Relaxed structures from a DFT study of EtOH adsorbed on α-cristobalite SiO2(101) with 4.9 F per nm²

They can include metastable forms and reference structures, such as a clean host or a free molecule. Learned potentials proposed many of the starting structures, and made any amorphous part.

A slab (C2F8H14O57Si32), relaxed in r2SCAN+rVV10 with the first 40 atoms held:
113
Lattice="12.8567 0 0 -2.0524 12.6918 0 0 0 29" pbc="T T F"
H 7.08 2.814 5
H 3.353 5.987 5
H -0.375 9.16 5
H 8.755 12.333 5
H 1.73 0.184 5.474
H 10.859 3.357 5.474
H 7.132 6.53 5.474
H 3.405 9.703 5.474
O 5.86 1.102 6.332
O 2.133 4.275 6.332
O 11.262 7.448 6.332
O 7.535 10.621 6.332
Si 6.589 2.542 6.355
Si 2.862 5.715 6.355
Si -0.866 8.888 6.355
Si 8.264 12.061 6.355
Si 2.254 0.294 6.843
O 9.267 0.518 6.773
Si 11.383 3.467 6.843
O 5.539 3.691 6.773
Si 7.656 6.64 6.843
O 1.812 6.864 6.773
Si 3.929 9.813 6.843
O 10.941 10.037 6.773
O 0 2.816 6.898
O 9.129 5.989 6.898
O 5.402 9.162 6.898
O 1.675 12.335 6.898
Si 5.232 0.017 7.345
O 2.383 1.84 7.29
Si 1.505 3.19 7.345
O 11.512 5.013 7.29
Si 10.634 6.363 7.345
O 7.785 8.186 7.29
Si 6.907 9.536 7.345
O 4.058 11.358 7.29
O 7.806 2.577 7.414
O 4.078 5.75 7.414
O 0.351 8.923 7.414
O 9.48 12.096 7.414
Si 9.102 1.718 7.844
Si 5.376 4.891 7.846
Si 1.649 8.065 7.845
Si 10.778 11.238 7.844
O 10.408 2.671 7.867
O 6.68 5.846 7.866
O 2.953 9.02 7.866
O -0.773 12.192 7.865
O 5.275 0.652 8.831
O 1.538 3.81 8.837
O 10.652 6.998 8.833
O 6.943 10.167 8.831
O 8.887 1.127 9.331
O 5.179 4.293 9.332
O 1.456 7.466 9.33
O 10.577 10.645 9.326
Si 4.778 0.349 10.334
O 0.351 2.025 10.332
Si 1.026 3.489 10.334
O 9.433 5.221 10.294
Si 10.132 6.68 10.329
O 5.713 8.415 10.323
Si 6.441 9.856 10.33
O 2.044 11.579 10.341
O 11.04 0.625 10.776
Si 9.562 1.253 10.794
O 3.708 1.466 10.787
O 7.29 3.767 10.845
Si 5.817 4.423 10.813
O -0.046 4.61 10.778
O 3.569 6.94 10.845
Si 2.089 7.584 10.813
O 9.053 7.775 10.809
O -0.124 10.136 10.781
Si -1.62 10.742 10.8
O 5.378 10.987 10.778
Si 12.525 0.933 11.311
O 9.675 2.791 11.267
Si 8.793 4.134 11.291
O 5.957 5.968 11.255
Si 5.07 7.307 11.299
O 2.231 9.127 11.271
Si 1.36 10.476 11.292
O -1.51 12.278 11.284
O 6.026 0.419 11.36
O 2.264 3.565 11.369
O 11.374 6.712 11.359
O 7.683 9.912 11.353
O 8.637 0.426 11.834
Si 3.547 2.703 11.812
O 4.863 3.627 11.836
Si -0.194 5.854 11.797
O 1.125 6.775 11.816
Si 8.958 9.043 11.82
O 10.344 9.846 11.783
Si 5.242 12.226 11.796
F 8.803 4.721 12.749
F 12.523 1.555 12.756
F 5.073 7.879 12.764
F 1.323 11.043 12.76
F 3.321 2.153 13.262
F -0.414 5.315 13.252
F 8.724 8.519 13.278
F 5.028 11.692 13.257
H 8.025 12.13 13.322
O 8.92 11.78 13.37
H -1.399 11.898 14.127
H 10.791 10.305 14.533
C 9.388 11.925 14.72
C 10.785 11.363 14.8
H 11.438 0.293 14.998
H 8.718 11.388 15.401
H -1.685 11.464 15.815

A slab (C2F8H14O57Si32), relaxed in r2SCAN+rVV10 with the first 40 atoms held:
113
Lattice="12.8567 0 0 -2.0524 12.6918 0 0 0 29" pbc="T T F"
H 7.08 2.814 5
H 3.353 5.987 5
H -0.375 9.16 5
H 8.755 12.333 5
H 1.73 0.184 5.474
H 10.859 3.357 5.474
H 7.132 6.53 5.474
H 3.405 9.703 5.474
O 5.86 1.102 6.332
O 2.133 4.275 6.332
O 11.262 7.448 6.332
O 7.535 10.621 6.332
Si 6.589 2.542 6.355
Si 2.862 5.715 6.355
Si -0.866 8.888 6.355
Si 8.264 12.061 6.355
Si 2.254 0.294 6.843
O 9.267 0.518 6.773
Si 11.383 3.467 6.843
O 5.539 3.691 6.773
Si 7.656 6.64 6.843
O 1.812 6.864 6.773
Si 3.929 9.813 6.843
O 10.941 10.037 6.773
O 0 2.816 6.898
O 9.129 5.989 6.898
O 5.402 9.162 6.898
O 1.675 12.335 6.898
Si 5.232 0.017 7.345
O 2.383 1.84 7.29
Si 1.505 3.19 7.345
O 11.512 5.013 7.29
Si 10.634 6.363 7.345
O 7.785 8.186 7.29
Si 6.907 9.536 7.345
O 4.058 11.358 7.29
O 7.806 2.577 7.414
O 4.078 5.75 7.414
O 0.351 8.923 7.414
O 9.48 12.096 7.414
Si 9.102 1.718 7.844
Si 5.376 4.891 7.845
Si 1.649 8.065 7.845
Si 10.778 11.238 7.845
O 10.408 2.671 7.867
O 6.68 5.846 7.866
O 2.953 9.02 7.866
O -0.773 12.191 7.865
O 5.276 0.65 8.832
O 1.539 3.81 8.837
O 10.657 6.999 8.833
O 6.941 10.17 8.829
O 8.884 1.127 9.33
O 5.179 4.293 9.331
O 1.456 7.465 9.329
O 10.577 10.648 9.331
Si 4.781 0.349 10.336
O 0.361 2.022 10.335
Si 1.031 3.488 10.335
O 9.435 5.224 10.291
Si 10.137 6.68 10.328
O 5.704 8.418 10.316
Si 6.438 9.857 10.327
O 2.043 11.581 10.343
O 11.041 0.629 10.761
Si 9.562 1.254 10.791
O 3.713 1.468 10.788
O 7.293 3.769 10.844
Si 5.82 4.425 10.811
O -0.044 4.606 10.781
O 3.569 6.938 10.846
Si 2.089 7.583 10.812
O 9.062 7.779 10.805
O -0.126 10.139 10.787
Si -1.622 10.746 10.806
O 5.381 10.99 10.781
O 5.96 5.972 11.25
Si 12.521 0.935 11.31
O 9.679 2.793 11.261
Si 8.796 4.135 11.288
Si 5.07 7.309 11.295
O 2.23 9.126 11.268
O 7.681 9.903 11.348
Si 1.361 10.477 11.293
O -1.516 12.279 11.299
O 6.027 0.418 11.363
O 2.269 3.568 11.368
O 11.378 6.71 11.359
O 8.638 0.436 11.835
Si 3.553 2.706 11.812
O 4.867 3.631 11.837
Si -0.191 5.851 11.798
O 1.127 6.774 11.817
Si 8.958 9.044 11.817
O 10.343 9.853 11.795
Si 5.248 12.229 11.801
F 8.807 4.722 12.747
F 12.502 1.563 12.753
F 5.076 7.881 12.76
F 1.329 11.038 12.763
F 3.327 2.158 13.263
F -0.411 5.314 13.254
F 8.723 8.514 13.275
F 5.033 11.697 13.262
O 8.916 11.759 13.333
H 8.072 12.203 13.474
H 10.47 11.059 14.406
C 9.593 11.681 14.595
H 9.945 12.676 14.887
H 8.39 10.075 15.383
C 8.72 11.074 15.67
H 7.837 11.693 15.848
H 9.269 11.003 16.611
